Relaxed structures from a DFT study of gaseous Mo(NtBu)F2; name: (tert-butylimido)difluoromolybdenum

They can include metastable forms and fragments. An ion may have rearranged or come apart. Learned potentials proposed many of the starting structures.

The neutral form of Mo(NtBu)F2 (4 C, 2 F, 9 H, 1 Mo and 1 N atoms, triplet), relaxed in ωB97X-D3(BJ):
17
pbc="F F F"
Mo -1.868 0.27 2.06
C 1.202 1.156 -0.185
C 0.237 -0.034 -0.256
C 0.984 -1.358 -0.056
C -0.531 -0.034 -1.584
N -0.736 0.117 0.809
H 1.72 1.177 0.786
H 1.959 1.079 -0.981
H 0.656 2.104 -0.309
H 0.28 -2.204 -0.077
H 1.503 -1.365 0.914
H 1.731 -1.503 -0.853
H -1.082 0.91 -1.712
H -1.25 -0.867 -1.615
H 0.171 -0.148 -2.425
F -2.756 1.927 2.31
F -2.22 -1.225 3.173

The cation of Mo(NtBu)F2 (4 C, 2 F, 9 H, 1 Mo and 1 N atoms, charge +1, doublet), relaxed in ωB97X-D3(BJ):
17
pbc="F F F"
Mo -1.718 0.336 2.18
C 1.242 1.186 -0.201
C 0.286 -0.013 -0.183
C 1.018 -1.346 -0.007
C -0.656 -0.019 -1.395
N -0.582 0.169 0.989
H 1.868 1.21 0.702
H 1.904 1.087 -1.074
H 0.691 2.134 -0.291
H 0.309 -2.185 0.054
H 1.649 -1.338 0.894
H 1.667 -1.507 -0.879
H -1.214 0.926 -1.473
H -1.364 -0.86 -1.346
H -0.046 -0.136 -2.303
F -2.816 1.689 1.676
F -2.237 -1.334 2.66

The anion of Mo(NtBu)F2 (4 C, 2 F, 9 H, 1 Mo and 1 N atoms, charge -1, doublet), relaxed in ωB97X-D3(BJ):
17
pbc="F F F"
Mo -1.215 0.471 2.486
C 1.168 1.057 -0.575
C 0.149 -0.063 -0.309
C 0.864 -1.423 -0.276
C -0.928 -0.062 -1.406
N -0.482 0.161 0.96
H 1.922 1.072 0.228
H 1.679 0.922 -1.545
H 0.656 2.033 -0.574
H 0.135 -2.225 -0.077
H 1.605 -1.434 0.538
H 1.376 -1.633 -1.233
H -1.465 0.9 -1.399
H -1.664 -0.858 -1.209
H -0.486 -0.221 -2.405
F -0.843 2.065 3.514
F -2.473 -0.761 3.281
